Relaxed crystal structures

Ca2As (I4/mmm), relaxed in PBE:
{"group": "I4/mmm", "cell": {"a": 4.57, "c": 15.858}, "sites": [["Ca", "4c", 0, 0.5, 0], ["Ca", "4e", 0, 0, 0.3207], ["As", "4e", 0, 0, 0.1342]]}

CaYAs2 (R-3m), relaxed in r2SCAN:
{"group": "R-3m", "cell": {"a": 4.152, "c": 20.72}, "sites": [["Ca", "3a", 0, 0, 0], ["Y", "3b", 0, 0, 0.5], ["As", "6c", 0, 0, 0.2456]]}

CaAs (Fm-3m), relaxed in r2SCAN:
{"group": "Fm-3m", "cell": {"a": 6.001}, "sites": [["Ca", "4a", 0, 0, 0], ["As", "4b", 0.5, 0.5, 0.5]]}

CaRu2As2 (I4/mmm), relaxed in PBEsol:
{"group": "I4/mmm", "cell": {"a": 4.16, "c": 10.217}, "sites": [["Ca", "2a", 0, 0, 0], ["Ru", "4d", 0, 0.5, 0.25], ["As", "4e", 0, 0, 0.3683]]}

CaCd4As3 (R-3m), relaxed in r2SCAN:
{"group": "R-3m", "cell": {"a": 4.612, "c": 31.826}, "sites": [["Ca", "3b", 0, 0, 0.5], ["Cd", "6c", 0, 0, 0.0904], ["Cd", "6c", 0, 0, 0.3063], ["As", "3a", 0, 0, 0], ["As", "6c", 0, 0, 0.2189]]}

CaTh2As3 (Immm), relaxed in r2SCAN:
{"group": "Immm", "cell": {"a": 4.261, "b": 12.767, "c": 5.998}, "sites": [["Ca", "2a", 0, 0, 0], ["Th", "4g", 0, 0.3348, 0], ["As", "2c", 0.5, 0.5, 0], ["As", "4h", 0, 0.3307, 0.5]]}

CaTh3As4 (P4/mmm), relaxed in r2SCAN:
{"group": "P4/mmm", "cell": {"a": 4.256, "c": 11.998}, "sites": [["Ca", "1a", 0, 0, 0], ["Th", "2h", 0.5, 0.5, 0.2435], ["Th", "1b", 0, 0, 0.5], ["As", "1c", 0.5, 0.5, 0], ["As", "2g", 0, 0, 0.2489], ["As", "1d", 0.5, 0.5, 0.5]]}

CaZr3As4 (Pm-3m), relaxed in r2SCAN:
{"group": "Pm-3m", "cell": {"a": 5.539}, "sites": [["Ca", "1a", 0, 0, 0], ["Zr", "3c", 0, 0.5, 0.5], ["As", "1b", 0.5, 0.5, 0.5], ["As", "3d", 0.5, 0, 0]]}

CaRh2As2 (I4/mmm), relaxed in PBEsol:
{"group": "I4/mmm", "cell": {"a": 4.116, "c": 10.341}, "sites": [["Ca", "2a", 0, 0, 0], ["Rh", "4d", 0, 0.5, 0.25], ["As", "4e", 0, 0, 0.3776]]}
